Relaxed point defects in CuHg2AlTe4 (Pmn21)

Each is one defect in a periodic cell, named by the atoms that it adds and removes. Nearby atoms may have rearranged, and its site needn't be the most stable one. Unless it was free, the lattice is the bulk crystal's, which may come from another functional.

Cu in place of one Te atom (Al6Cu7Hg12Te23, charge -3), relaxed in r2SCAN:
48
Lattice="0 7.7187 -7.3278 8.8168 0 -7.3278 -8.8168 -7.7187 -7.3278" pbc="T T T"
Hg 2.256 2.556 -18.545
Al 0.01 -1.365 -18.413
Te 0.015 1.138 -17.459
Te -2.19 -2.431 -17.426
Cu -0.28 1.286 -14.927
Cu -0.127 -6.68 -14.668
Hg -1.311 -1.115 -14.709
Al -4.443 1.128 -14.656
Hg 6.522 5.013 -14.692
Al 4.308 1.088 -14.596
Hg 1.319 -2.6 -14.404
Te -2.196 -5.208 -14.054
Te -2.279 2.532 -13.924
Te -4.188 -1.267 -13.664
Te 1.943 2.057 -13.727
Te 4.219 -1.306 -13.625
Cu 0.762 -0.333 -13.337
Hg -2.164 -5.115 -11.269
Al 0.124 -1.039 -11.213
Cu -4.4 -1.202 -11.079
Hg -2.139 2.47 -11.087
Hg -6.546 -5.067 -11.001
Cu 4.398 -1.261 -11.036
Cu 4.508 6.503 -10.992
Hg 6.649 2.601 -10.878
Hg 2.105 2.521 -10.832
Te -2.135 -2.362 -10.373
Te 2.216 -2.469 -10.224
Te -6.551 -2.396 -10.212
Te 2.279 5.286 -10.206
Te -4.337 -6.557 -9.994
Te 4.41 1.087 -9.956
Te -4.427 1.144 -9.939
Te -0.068 1.167 -9.682
Hg -2.368 -2.433 -7.55
Hg 2.163 -2.863 -7.444
Al 4.455 1.166 -7.293
Hg 2.377 5.109 -7.308
Cu -0.064 1.145 -7.105
Te -6.703 -5.493 -6.661
Te 2.182 2.348 -6.525
Te -2.319 2.333 -6.434
Te -0.022 6.373 -6.393
Te -0.018 -1.297 -6.282
Te 4.349 -1.249 -6.258
Al -0.015 -1.334 -3.661
Te -2.272 -2.492 -2.889
Te 0.051 1.078 -2.619

Cu in place of one Te atom (Al6Cu7Hg12Te23, charge -2, atomic moments summing to 0.6 μB), relaxed in r2SCAN:
48
Lattice="0 7.7187 -7.3278 8.8168 0 -7.3278 -8.8168 -7.7187 -7.3278" pbc="T T T"
Hg 2.251 2.533 -18.506
Al -0.03 -1.355 -18.403
Te -0.006 1.144 -17.464
Te -2.215 -2.45 -17.432
Cu -0.277 1.286 -14.933
Hg -1.326 -1.134 -14.756
Cu -0.141 -6.655 -14.651
Al -4.48 1.192 -14.651
Hg 6.542 5.033 -14.689
Al 4.317 1.102 -14.609
Hg 1.507 -2.519 -14.444
Te -2.216 -5.203 -14.047
Te -2.278 2.524 -13.915
Te 1.954 2.072 -13.748
Te 4.271 -1.296 -13.605
Te -4.238 -1.207 -13.637
Cu 0.733 -0.338 -13.348
Hg -2.198 -5.132 -11.27
Al 0.193 -1.186 -11.209
Hg -2.122 2.468 -11.067
Hg -6.574 -5.097 -11.012
Cu 4.41 -1.275 -11.008
Cu -4.429 -1.214 -11.046
Cu 4.491 6.504 -10.984
Hg 6.658 2.582 -10.914
Hg 2.136 2.52 -10.838
Te -2.139 -2.381 -10.396
Te 2.269 -2.521 -10.154
Te -6.594 -2.409 -10.164
Te 2.274 5.275 -10.215
Te -4.361 -6.556 -9.982
Te 4.421 1.081 -9.96
Te -4.417 1.137 -9.945
Te -0.029 1.086 -9.769
Hg -2.354 -2.465 -7.579
Hg 2.124 -2.796 -7.359
Al 4.44 1.169 -7.296
Hg 2.375 5.116 -7.331
Cu -0.057 1.147 -7.183
Te -6.756 -5.388 -6.64
Te -2.293 2.335 -6.469
Te 2.163 2.365 -6.536
Te -0.005 6.399 -6.382
Te -0.057 -1.272 -6.287
Te 4.353 -1.254 -6.251
Al -0.017 -1.334 -3.654
Te -2.258 -2.508 -2.883
Te 0.041 1.073 -2.605

Cu in place of one Al atom (Al5Cu7Hg12Te24, charge -2), relaxed in r2SCAN:
48
Lattice="0 7.7187 -7.3278 8.8168 0 -7.3278 -8.8168 -7.7187 -7.3278" pbc="T T T"
Al -0.034 -1.271 -18.328
Hg 2.261 2.67 -18.313
Te -2.282 -2.442 -17.567
Te 0.03 1.135 -17.288
Hg -2.084 -2.531 -14.714
Hg 2.103 -2.51 -14.698
Cu 0.018 1.138 -14.682
Hg 6.558 5.15 -14.726
Cu 0.025 -6.534 -14.642
Al 4.397 1.238 -14.646
Al -4.396 1.262 -14.628
Te -2.148 -5.279 -13.873
Te 2.166 2.442 -13.874
Te -2.142 2.417 -13.849
Te -4.385 -1.151 -13.592
Te -0.009 -1.143 -13.558
Hg -6.581 -5.183 -11.045
Hg -2.145 -5.044 -10.987
Cu -0.043 -1.284 -10.98
Cu -4.438 -1.237 -10.972
Cu 4.364 -1.209 -10.963
Hg -2.071 2.507 -10.974
Hg 2.061 2.504 -11.011
Hg 6.638 2.534 -11.042
Cu 4.387 6.535 -10.987
Te -2.251 -2.378 -10.269
Te 2.176 -2.371 -10.278
Te -6.615 -2.448 -10.229
Te 2.228 5.285 -10.242
Te -4.398 1.136 -9.958
Te 4.403 1.176 -9.967
Te -4.366 -6.556 -9.944
Te 0.012 1.038 -9.9
Hg -2.288 -2.616 -7.507
Hg 2.219 -2.581 -7.527
Hg 2.249 5.173 -7.405
Cu 0.012 1.181 -7.34
Al 4.44 1.269 -7.331
Te -2.159 2.429 -6.554
Te 2.177 2.442 -6.557
Te -6.633 -5.271 -6.541
Te -4.412 -1.15 -6.25
Te -0.031 -1.204 -6.323
Te 4.382 -1.126 -6.259
Te -0.014 6.53 -6.32
Al -0.026 -1.276 -3.694
Te -2.275 -2.43 -2.906
Te 0.021 1.124 -2.595

Cu in place of one Al atom (Al5Cu7Hg12Te24, charge -1, atomic moments summing to 0.8 μB), relaxed in r2SCAN:
48
Lattice="0 7.7187 -7.3278 8.8168 0 -7.3278 -8.8168 -7.7187 -7.3278" pbc="T T T"
Al -0.019 -1.269 -18.334
Hg 2.268 2.66 -18.336
Te -2.274 -2.44 -17.572
Te 0.033 1.145 -17.283
Hg -2.108 -2.534 -14.734
Hg 2.109 -2.518 -14.704
Cu 0.008 1.145 -14.687
Hg 6.564 5.144 -14.722
Cu 0.016 -6.533 -14.639
Al 4.387 1.235 -14.644
Al -4.401 1.267 -14.636
Te -2.15 -5.274 -13.872
Te -2.145 2.425 -13.853
Te 2.148 2.438 -13.869
Te -0.014 -1.151 -13.565
Te -4.385 -1.146 -13.594
Hg -6.594 -5.192 -11.045
Hg -2.143 -5.052 -10.999
Cu -0.025 -1.279 -10.993
Cu -4.436 -1.224 -10.975
Cu 4.371 -1.211 -10.97
Hg -2.076 2.515 -10.979
Hg 2.086 2.499 -11.013
Hg 6.642 2.531 -11.048
Cu 4.386 6.53 -10.984
Te -2.248 -2.357 -10.269
Te 2.183 -2.372 -10.268
Te -6.598 -2.451 -10.228
Te 2.232 5.275 -10.229
Te -4.363 -6.553 -9.957
Te -4.397 1.147 -9.959
Te 4.405 1.168 -9.962
Te 0.001 1.038 -9.89
Hg -2.27 -2.599 -7.5
Hg 2.221 -2.569 -7.509
Hg 2.247 5.169 -7.391
Cu 0.011 1.178 -7.339
Al 4.427 1.267 -7.324
Te -2.167 2.424 -6.553
Te 2.164 2.439 -6.553
Te -6.645 -5.273 -6.546
Te -4.416 -1.162 -6.253
Te -0.031 -1.196 -6.313
Te 4.388 -1.135 -6.253
Te -0.015 6.534 -6.322
Al -0.022 -1.279 -3.682
Te -2.273 -2.438 -2.9
Te 0.018 1.123 -2.588

Hg in place of one Te atom (Al6Cu6Hg13Te23, charge +2), relaxed in r2SCAN:
48
Lattice="0 7.7187 -7.3278 8.8168 0 -7.3278 -8.8168 -7.7187 -7.3278" pbc="T T T"
Hg 2.533 2.884 -18.503
Al 0.016 -1.509 -18.394
Te -2.269 -2.478 -17.582
Hg 0.233 0.749 -16.904
Hg -2.295 -2.565 -14.766
Hg 2.259 -2.55 -14.792
Hg 6.575 5.122 -14.771
Al -4.391 1.263 -14.655
Al 4.427 1.28 -14.66
Cu 0.019 -6.536 -14.617
Cu 0.033 1.197 -14.27
Te -2.151 -5.271 -13.901
Te -2.141 2.464 -13.943
Te 2.178 2.481 -13.916
Te -0.022 -1.253 -13.668
Te -4.417 -1.128 -13.604
Te 4.37 -1.115 -13.586
Hg -2.658 -4.797 -11.213
Hg -6.593 -5.367 -11.116
Hg -2.151 2.54 -11.072
Hg 6.663 2.488 -11.078
Cu -4.476 -1.165 -11.022
Al -0.041 -1.228 -11.029
Cu 4.363 -1.201 -10.988
Hg 2.2 2.557 -11.04
Cu 4.401 6.475 -11.04
Te -6.538 -2.549 -10.277
Te 2.24 5.282 -10.25
Te -2.3 -2.282 -10.157
Te 2.186 -2.321 -10.133
Te -4.316 -6.637 -9.962
Te -4.457 1.181 -9.988
Te 4.427 1.158 -10.001
Te 0.01 1.154 -9.93
Al 4.407 1.267 -7.359
Hg 2.221 5.173 -7.424
Hg -2.238 -2.515 -7.306
Hg 2.214 -2.496 -7.274
Cu 0.021 1.196 -7.34
Te -6.652 -5.267 -6.57
Te -2.134 2.437 -6.577
Te 2.167 2.451 -6.59
Te -0.025 -1.129 -6.288
Te 4.447 -1.122 -6.284
Te -0.02 6.546 -6.318
Al -0.032 -1.283 -3.652
Te -2.298 -2.452 -2.935
Te 0.017 1.121 -2.55

Hg in place of one Te atom (Al6Cu6Hg13Te23, charge -2), loosely relaxed in r2SCAN:
48
Lattice="0 7.7187 -7.3278 8.8168 0 -7.3278 -8.8168 -7.7187 -7.3278" pbc="T T T"
Al 0.072 -1.316 -18.562
Hg 2.31 2.598 -18.576
Te -2.218 -2.439 -17.795
Te 0.07 1.16 -17.526
Hg -1.319 -1.235 -15.44
Cu -0.205 1.155 -14.967
Cu -0.038 -6.606 -14.656
Hg 6.607 5.042 -14.736
Al -4.379 1.078 -14.599
Al 4.34 1.14 -14.618
Hg 1.352 -2.53 -14.443
Te -2.134 -5.175 -14.038
Te 1.983 2.237 -13.915
Te -2.178 2.428 -13.865
Te -4.046 -1.315 -13.636
Te 4.146 -1.225 -13.582
Hg -0.283 -0.679 -12.997
Hg -2.199 -5.198 -11.26
Cu -4.397 -1.218 -11.063
Hg 2.15 2.486 -11.069
Cu 4.369 6.524 -11.06
Hg -6.481 -5.035 -10.982
Cu 4.384 -1.185 -11.008
Hg -2.122 2.459 -11.007
Hg 6.702 2.471 -10.9
Al -0.049 -1.205 -10.608
Te -6.567 -2.361 -10.209
Te 2.264 5.23 -10.235
Te -2.296 -2.495 -10.103
Te 2.24 -2.454 -10.142
Te -4.336 -6.6 -9.955
Te -4.41 1.138 -9.955
Te 4.404 1.148 -9.949
Te 0.029 1.238 -9.621
Hg 2.16 -2.691 -7.32
Hg -2.454 -2.565 -7.266
Al 4.488 1.243 -7.291
Hg 2.524 5.129 -7.331
Cu -0.021 1.206 -7.057
Te -6.602 -5.44 -6.676
Te -2.288 2.371 -6.451
Te 2.229 2.401 -6.488
Te 0.09 6.409 -6.519
Te -0.067 -1.236 -6.266
Te 4.397 -1.202 -6.323
Al 0.001 -1.317 -3.64
Te -2.282 -2.466 -2.917
Te 0.117 1.098 -2.603

Hg in place of one Te atom (Al6Cu6Hg13Te23, charge -4), relaxed in r2SCAN:
48
Lattice="0 7.7187 -7.3278 8.8168 0 -7.3278 -8.8168 -7.7187 -7.3278" pbc="T T T"
Al -0.058 -1.234 -18.324
Te -2.253 -2.445 -17.485
Te 0.226 1.16 -17.332
Cu 0.141 1.234 -14.765
Al 4.43 1.265 -14.758
Hg 6.584 5.093 -14.803
Cu -0.353 -6.586 -14.593
Hg -1.963 -2.495 -14.587
Al -4.333 1.461 -14.445
Te 2.249 2.56 -13.903
Te -1.898 2.498 -13.828
Te -2.35 -5.265 -13.743
Te 0.307 -1.087 -13.737
Te -4.22 -1.143 -13.56
Te 4.25 -0.982 -13.507
Hg 0.415 -4.087 -12.324
Al 0.073 -1.506 -11.138
Hg 2.108 2.461 -11.09
Hg -6.484 -5.049 -11.006
Cu -4.452 -1.159 -10.955
Hg -2.278 2.331 -11.007
Hg 6.756 2.566 -11.038
Cu 4.422 -1.064 -10.919
Cu 4.411 6.491 -10.944
Hg -2.12 -5.193 -10.738
Te 2.374 -2.457 -10.19
Te -6.667 -2.365 -10.185
Te 2.22 5.247 -10.189
Te -2.289 -2.378 -10.098
Te -0.001 0.989 -9.951
Te -4.656 1.265 -10.048
Te 4.442 1.281 -9.911
Te -4.401 -6.637 -9.847
Hg -5.183 -3.704 -7.801
Hg 2.254 -2.411 -7.453
Cu -0.006 1.179 -7.366
Al 4.324 1.285 -7.288
Hg 2.361 5.262 -7.294
Hg -2.356 -2.446 -7.184
Te -2.163 2.412 -6.579
Te 2.091 2.48 -6.545
Hg -6.81 -5.941 -6.442
Te -0.069 6.494 -6.323
Te 0.023 -1.125 -6.23
Te 4.466 -1.104 -6.216
Al -0.005 -1.242 -3.592
Te -2.267 -2.453 -2.96
Te 0.069 1.147 -2.476

Hg in place of one Te atom (Al6Cu6Hg13Te23, charge +1, atomic moments summing to 0.6 μB), relaxed in r2SCAN:
48
Lattice="0 7.7187 -7.3278 8.8168 0 -7.3278 -8.8168 -7.7187 -7.3278" pbc="T T T"
Al -0.038 -1.509 -18.261
Hg 1.918 2.716 -18.212
Te -2.327 -2.57 -17.578
Hg 0.171 0.833 -17.091
Hg 2.25 -2.657 -14.78
Hg -2.291 -2.562 -14.762
Al 4.452 1.266 -14.727
Hg 6.616 5.149 -14.74
Cu 0.089 -6.55 -14.602
Al -4.391 1.272 -14.637
Cu 0.071 1.212 -14.328
Te -2.115 2.466 -13.972
Te -2.107 -5.284 -13.896
Te 2.216 2.501 -13.934
Te 0.001 -1.231 -13.707
Te -4.411 -1.127 -13.588
Te 4.362 -1.114 -13.617
Te 8.801 6.544 -13.565
Hg -2.573 -4.82 -11.192
Hg -6.554 -5.336 -11.089
Al -0.003 -1.197 -11.05
Hg 6.693 2.428 -11.107
Hg -2.194 2.55 -11.107
Hg 2.207 2.562 -11.073
Cu 4.432 -1.162 -11.028
Cu -4.457 -1.117 -10.987
Cu 4.395 6.467 -11.032
Te -6.526 -2.552 -10.265
Te -2.268 -2.269 -10.181
Te 2.241 -2.278 -10.214
Te 2.24 5.282 -10.225
Te -4.28 -6.644 -9.951
Te -0.003 1.19 -9.957
Te 4.427 1.171 -9.986
Te -4.497 1.267 -10.028
Hg 2.212 -2.474 -7.397
Cu 0.04 1.189 -7.36
Hg 2.194 5.181 -7.386
Hg -2.243 -2.505 -7.325
Al 4.438 1.265 -7.345
Te -2.118 2.43 -6.596
Te 2.188 2.442 -6.582
Te -6.613 -5.291 -6.466
Te -0.012 -1.138 -6.295
Te 4.438 -1.129 -6.281
Al -0.017 -1.281 -3.656
Te -2.273 -2.443 -2.92
Te 0.051 1.11 -2.541

Hg in place of one Te atom (Al6Cu6Hg13Te23, charge -1, atomic moments summing to 0.6 μB), relaxed in r2SCAN:
48
Lattice="0 7.7187 -7.3278 8.8168 0 -7.3278 -8.8168 -7.7187 -7.3278" pbc="T T T"
Al -0.027 -1.305 -18.546
Hg 2.264 2.552 -18.495
Te -2.246 -2.459 -17.7
Te 0.015 1.134 -17.471
Hg -1.356 -1.296 -15.268
Hg 1.709 -2.485 -14.926
Cu -0.207 1.111 -14.902
Hg 6.556 5.072 -14.701
Cu -0.104 -6.547 -14.628
Al 4.317 1.142 -14.613
Al -4.463 1.176 -14.596
Te -2.187 -5.111 -14.034
Te 1.969 2.222 -13.872
Te -2.199 2.403 -13.865
Te -4.127 -1.243 -13.665
Te 4.187 -1.238 -13.555
Hg 0.247 -0.882 -13.057
Hg -2.207 -5.173 -11.262
Cu -4.342 -1.175 -11.082
Hg -6.55 -5.171 -11.04
Cu 4.373 -1.242 -10.955
Hg -2.128 2.478 -11.02
Hg 2.173 2.5 -11.017
Hg 6.662 2.468 -10.951
Cu 4.392 6.548 -10.996
Al 0.071 -1.232 -10.613
Te -6.556 -2.396 -10.424
Te -2.238 -2.45 -10.169
Te 2.26 5.252 -10.229
Te 2.295 -2.525 -10.034
Te -4.35 -6.554 -9.936
Te -4.413 1.143 -9.945
Te 4.405 1.117 -9.946
Te 0.014 1.215 -9.67
Hg -2.419 -2.575 -7.343
Al 4.462 1.255 -7.292
Hg 2.439 5.148 -7.347
Hg 2.16 -2.686 -7.221
Cu -0.053 1.179 -7.102
Te -6.704 -5.312 -6.623
Te -2.299 2.375 -6.475
Te 2.18 2.406 -6.532
Te 0.035 6.465 -6.499
Te -0.099 -1.243 -6.254
Te 4.385 -1.171 -6.262
Al -0.018 -1.316 -3.621
Te -2.28 -2.484 -2.887
Te 0.06 1.106 -2.582

Hg in place of one Te atom (Al6Cu6Hg13Te23, charge -3, atomic moments summing to 0.5 μB), relaxed in r2SCAN:
48
Lattice="0 7.7187 -7.3278 8.8168 0 -7.3278 -8.8168 -7.7187 -7.3278" pbc="T T T"
Al -0.05 -1.254 -18.276
Te -2.265 -2.448 -17.47
Te 0.244 1.11 -17.252
Hg 6.521 5.12 -14.793
Cu -0.464 -6.725 -14.687
Cu 0.133 1.174 -14.679
Al 4.432 1.253 -14.714
Hg -1.984 -2.476 -14.581
Al -4.313 1.469 -14.617
Te 2.236 2.539 -13.873
Te -2.324 -5.258 -13.772
Te -1.932 2.471 -13.819
Te 0.3 -1.162 -13.653
Te -4.227 -1.067 -13.551
Te 4.271 -1.041 -13.53
Hg 0.602 -4.194 -12.327
Hg 2.155 2.524 -11.072
Hg -6.471 -5.038 -11.039
Al 0.055 -1.276 -11.031
Hg -2.345 2.359 -11.002
Hg 6.695 2.568 -11.001
Cu 4.41 6.495 -10.964
Cu -4.436 -1.152 -10.937
Cu 4.409 -1.113 -10.945
Hg -1.995 -5.178 -10.805
Te -6.639 -2.383 -10.157
Te 2.289 -2.423 -10.193
Te 2.228 5.288 -10.175
Te -2.245 -2.371 -10.138
Te -4.337 -6.598 -9.953
Te -4.664 1.254 -9.996
Te -0.015 1.149 -9.902
Te 4.422 1.231 -9.923
Hg -5.172 -3.723 -7.789
Hg 2.218 -2.454 -7.45
Cu -0.019 1.229 -7.313
Al 4.325 1.298 -7.297
Hg 2.381 5.307 -7.299
Hg -2.294 -2.465 -7.211
Hg -6.834 -6.091 -6.594
Te 2.106 2.517 -6.555
Te -2.18 2.446 -6.535
Te -0.073 6.443 -6.282
Te 0.021 -1.101 -6.236
Te 4.421 -1.1 -6.231
Al -0.018 -1.249 -3.603
Te -2.277 -2.453 -2.945
Te 0.062 1.153 -2.532

Hg in place of one Cu atom (Al6Cu5Hg13Te24, charge +1), relaxed in r2SCAN:
48
Lattice="0 7.7187 -7.3278 8.8168 0 -7.3278 -8.8168 -7.7187 -7.3278" pbc="T T T"
Al -0.022 -1.299 -18.286
Hg 2.23 2.576 -18.259
Te -2.296 -2.423 -17.551
Te 0.027 1.114 -17.257
Hg 6.467 5.103 -14.791
Hg -2.235 -2.469 -14.749
Hg 2.236 -2.443 -14.727
Cu 0.039 1.177 -14.661
Al -4.348 1.269 -14.653
Al 4.433 1.26 -14.657
Hg 0.016 -6.585 -14.636
Te -2.104 2.431 -13.89
Te 2.181 2.438 -13.903
Te -2.312 -5.175 -13.794
Te -0.017 -1.161 -13.623
Te -4.416 -1.106 -13.562
Hg -6.503 -5.103 -11.101
Hg -2.146 2.54 -11.059
Hg 2.189 2.536 -11.08
Hg 6.56 2.591 -11.084
Al -0.029 -1.268 -10.976
Cu -4.427 -1.187 -10.97
Cu 4.38 -1.191 -10.993
Cu 4.382 6.531 -11
Hg -2.158 -5.149 -10.923
Te 2.23 5.279 -10.273
Te -6.575 -2.422 -10.206
Te -2.282 -2.422 -10.218
Te 2.229 -2.413 -10.215
Te -4.403 -6.569 -9.956
Te -4.367 1.163 -9.964
Te 4.41 1.161 -9.98
Te 0.021 1.136 -9.918
Hg 2.35 5.132 -7.478
Hg -2.229 -2.585 -7.387
Hg 2.221 -2.567 -7.385
Al 4.371 1.258 -7.352
Cu 0.007 1.178 -7.332
Te -2.147 2.432 -6.573
Te 2.145 2.449 -6.582
Te -6.486 -5.155 -6.469
Te -0.014 -1.181 -6.339
Te -4.381 -1.123 -6.251
Te 4.408 -1.121 -6.264
Te -0.005 6.27 -6.262
Al -0.034 -1.309 -3.71
Te -2.287 -2.442 -2.937
Te 0.024 1.163 -2.805

Hg in place of one Al atom (Al5Cu6Hg13Te24, charge -1), loosely relaxed in r2SCAN:
48
Lattice="0 7.7187 -7.3278 8.8168 0 -7.3278 -8.8168 -7.7187 -7.3278" pbc="T T T"
Hg 2.262 2.558 -18.367
Al -0.056 -1.272 -18.332
Te -2.302 -2.441 -17.58
Te 0.021 1.149 -17.309
Cu 0.026 -6.54 -14.664
Hg -2.187 -2.579 -14.739
Hg 2.185 -2.556 -14.73
Cu 0.013 1.202 -14.721
Hg 6.571 5.149 -14.723
Al 4.401 1.247 -14.647
Al -4.391 1.259 -14.641
Te -2.14 -5.288 -13.89
Te -2.14 2.414 -13.852
Te 2.158 2.433 -13.877
Te -0.016 -1.15 -13.791
Te -4.4 -1.149 -13.598
Te 4.387 -1.135 -13.563
Hg -6.584 -5.181 -11.041
Hg -2.175 -5.135 -11.039
Hg -0.021 -1.301 -10.959
Cu -4.505 -1.23 -11.007
Cu 4.448 -1.177 -10.97
Hg -2.151 2.538 -11.013
Hg 6.643 2.546 -11.026
Hg 2.151 2.557 -11.043
Cu 4.385 6.536 -10.994
Te -2.452 -2.504 -10.18
Te 2.411 -2.507 -10.185
Te -6.64 -2.449 -10.246
Te 2.244 5.308 -10.236
Te -4.385 1.106 -9.957
Te 4.408 1.182 -9.964
Te -4.385 -6.572 -9.948
Te 0.016 1.29 -9.812
Hg -2.282 -2.601 -7.397
Hg 2.234 -2.573 -7.412
Hg 2.226 5.17 -7.404
Cu 0.005 1.217 -7.254
Al 4.429 1.273 -7.331
Te -6.637 -5.282 -6.56
Te -2.18 2.442 -6.53
Te 2.187 2.454 -6.538
Te -0.024 -1.186 -6.331
Te 4.409 -1.117 -6.254
Te -0.018 6.542 -6.32
Al -0.007 -1.269 -3.688
Te -2.243 -2.421 -2.897
Te 0.021 1.133 -2.605

Al in place of one Te atom (Al7Cu6Hg12Te23, charge +3), relaxed in r2SCAN:
48
Lattice="0 7.7187 -7.3278 8.8168 0 -7.3278 -8.8168 -7.7187 -7.3278" pbc="T T T"
Al 0.052 -1.24 -18.344
Hg 2.249 2.685 -17.664
Te -2.236 -2.331 -17.553
Te -0.044 1.172 -17.258
Cu -0.337 -6.68 -14.79
Hg -2.097 -2.45 -14.746
Al -4.306 1.14 -14.723
Cu -0.004 1.233 -14.676
Hg 6.62 5.168 -14.713
Hg 1.932 -3.064 -14.581
Al 4.38 1.173 -14.593
Te -2.202 -5.197 -13.894
Te -2.18 2.459 -13.895
Te 2.146 2.451 -13.859
Te 4.226 -1.275 -13.608
Te -4.381 -1.179 -13.562
Te 0.096 -1.1 -13.613
Hg -6.478 -4.944 -11.18
Hg -2.138 -5.062 -11.084
Cu 4.455 -1.176 -11.051
Hg -2.103 2.593 -11.077
Hg 6.546 2.704 -11.079
Cu -4.356 -1.184 -10.993
Al -0.014 -1.244 -10.976
Hg 2.207 2.497 -11.033
Cu 4.391 6.546 -11.031
Te 2.286 5.261 -10.262
Te -2.238 -2.408 -10.174
Te -6.521 -2.333 -10.14
Te 2.278 -2.311 -10.145
Te -4.38 -6.544 -10.029
Te 4.47 1.159 -9.99
Te -4.314 1.14 -9.932
Te 0.016 1.151 -9.881
Al -6.859 -5.639 -7.771
Hg 2.319 5.142 -7.476
Al 4.402 1.273 -7.352
Hg -2.309 -2.495 -7.324
Hg 2.179 -2.507 -7.286
Cu -0.017 1.182 -7.297
Te 2.136 2.447 -6.61
Te -2.172 2.429 -6.542
Te -0.057 -1.147 -6.257
Te 4.435 -1.116 -6.267
Te 0.107 6.565 -6.33
Al 0.029 -1.292 -3.618
Te -2.247 -2.419 -2.879
Te 0.084 1.241 -2.631

Al in place of one Te atom (Al7Cu6Hg12Te23, charge -1), relaxed in r2SCAN:
48
Lattice="0 7.7187 -7.3278 8.8168 0 -7.3278 -8.8168 -7.7187 -7.3278" pbc="T T T"
Hg 2.266 2.544 -18.505
Al 0.03 -1.347 -18.436
Te -2.214 -2.419 -17.534
Te 0.017 1.132 -17.457
Hg -1.54 -1.206 -15.003
Cu -0.289 1.15 -14.905
Hg 6.616 5.049 -14.687
Cu -0.105 -6.616 -14.639
Hg 1.662 -2.526 -14.57
Al 4.344 1.098 -14.6
Al -4.469 1.215 -14.643
Te -2.19 -5.177 -14.053
Te -2.249 2.495 -13.89
Te 1.924 2.068 -13.824
Te -4.248 -1.179 -13.633
Al 0.457 -0.679 -13.4
Hg -2.2 -5.218 -11.29
Hg -6.564 -5.11 -11.027
Cu -4.403 -1.206 -11.035
Cu 4.409 -1.236 -10.99
Hg -2.16 2.499 -11.043
Cu 4.435 6.521 -10.999
Al 0.057 -1.12 -10.922
Hg 2.112 2.492 -10.936
Hg 6.657 2.519 -10.865
Te -2.195 -2.431 -10.331
Te 2.25 -2.481 -10.17
Te -6.554 -2.43 -10.207
Te 2.273 5.246 -10.241
Te -4.365 -6.559 -9.972
Te 4.389 1.109 -9.95
Te -4.418 1.139 -9.937
Te -0.053 1.195 -9.677
Hg -2.294 -2.519 -7.531
Hg 2.161 -2.636 -7.374
Hg 2.401 5.091 -7.374
Al 4.451 1.2 -7.293
Cu -0.067 1.181 -7.095
Te -6.725 -5.343 -6.643
Te 2.184 2.379 -6.524
Te -2.302 2.379 -6.415
Te 0.058 6.43 -6.407
Te -4.448 -1.282 -6.255
Te -0.045 -1.25 -6.264
Te 4.401 -1.233 -6.261
Al -0.016 -1.332 -3.63
Te -2.272 -2.484 -2.869
Te 0.07 1.083 -2.591

Al in place of one Te atom (Al7Cu6Hg12Te23, charge -3), loosely relaxed in r2SCAN:
48
Lattice="0 7.7187 -7.3278 8.8168 0 -7.3278 -8.8168 -7.7187 -7.3278" pbc="T T T"
Hg 2.25 2.529 -18.999
Al -0.035 -1.24 -18.325
Te -2.269 -2.421 -17.515
Te 0.11 1.105 -17.196
Hg 6.555 5.1 -14.779
Cu -0.105 -6.602 -14.695
Al 4.45 1.25 -14.653
Hg -2.107 -2.516 -14.635
Cu 0.02 1.156 -14.612
Al -4.532 1.387 -14.618
Hg 2.425 -3.139 -14.546
Te -2.156 -5.278 -13.864
Te -2.121 2.441 -13.898
Te 2.202 2.476 -13.881
Te 8.719 6.51 -13.656
Te 0.134 -1.183 -13.597
Te -4.318 -1.104 -13.61
Te 4.364 -1.074 -13.538
Hg -2.288 2.499 -11.081
Hg 2.214 2.552 -11.059
Hg -2.016 -5.189 -10.999
Hg -6.493 -5.046 -10.973
Al -0.021 -1.218 -10.983
Cu -4.427 -1.147 -11.013
Hg 6.726 2.585 -11.037
Cu 4.39 6.543 -10.983
Cu 4.368 -1.11 -10.94
Te -2.273 -2.408 -10.211
Te 2.21 -2.394 -10.224
Te -6.614 -2.34 -10.233
Te 2.217 5.307 -10.194
Te -4.309 -6.534 -9.99
Te -4.486 1.206 -9.922
Te -0.018 1.199 -9.917
Te 4.452 1.238 -9.911
Hg 2.221 -2.518 -7.456
Hg -2.336 -2.557 -7.34
Cu 0.015 1.184 -7.325
Al 4.391 1.322 -7.266
Hg 2.272 5.246 -7.293
Al -6.892 -5.564 -6.813
Te -2.145 2.425 -6.548
Te 2.129 2.48 -6.528
Te -0.02 -1.181 -6.321
Te 4.413 -1.114 -6.264
Al -0.025 -1.254 -3.687
Te -2.292 -2.415 -2.939
Te 0.045 1.132 -2.612

Al in place of one Te atom (Al7Cu6Hg12Te23, charge -2, atomic moments summing to 0.5 μB), relaxed in r2SCAN:
48
Lattice="0 7.7187 -7.3278 8.8168 0 -7.3278 -8.8168 -7.7187 -7.3278" pbc="T T T"
Hg 2.147 2.447 -18.931
Al -0.012 -1.233 -18.307
Te -2.259 -2.417 -17.54
Te 0.084 1.104 -17.157
Hg 6.608 5.156 -14.761
Cu -0.112 -6.587 -14.742
Hg -2.091 -2.513 -14.678
Al -4.502 1.252 -14.682
Hg 2.1 -3.087 -14.576
Cu -0.002 1.235 -14.582
Al 4.437 1.242 -14.635
Te -2.137 -5.256 -13.858
Te -2.194 2.438 -13.887
Te 2.198 2.494 -13.867
Te -4.311 -1.167 -13.583
Te 0.077 -1.102 -13.584
Te 4.281 -1.126 -13.576
Hg -2.27 2.491 -11.062
Hg 2.21 2.567 -11.054
Hg -1.991 -5.14 -10.984
Hg -6.447 -5.023 -11.005
Al -0.002 -1.226 -10.961
Cu 4.361 -1.152 -10.981
Cu -4.406 -1.138 -10.976
Hg 6.691 2.582 -11.026
Cu 4.402 6.547 -11.01
Te -2.256 -2.399 -10.187
Te 2.217 -2.45 -10.243
Te -6.589 -2.336 -10.214
Te 2.242 5.315 -10.204
Te -4.282 -6.536 -10.028
Te -4.486 1.219 -9.918
Te 0.003 1.195 -9.905
Te 4.443 1.202 -9.944
Hg 2.21 -2.511 -7.468
Hg -2.353 -2.549 -7.313
Cu 0.006 1.181 -7.312
Al 4.427 1.303 -7.303
Hg 2.306 5.184 -7.333
Al -6.786 -5.545 -6.766
Te -2.142 2.449 -6.542
Te 2.161 2.448 -6.541
Te -0.032 -1.18 -6.303
Te 4.422 -1.118 -6.28
Te 0.005 6.56 -6.315
Al -0.012 -1.253 -3.666
Te -2.274 -2.414 -2.928
Te 0.086 1.17 -2.635
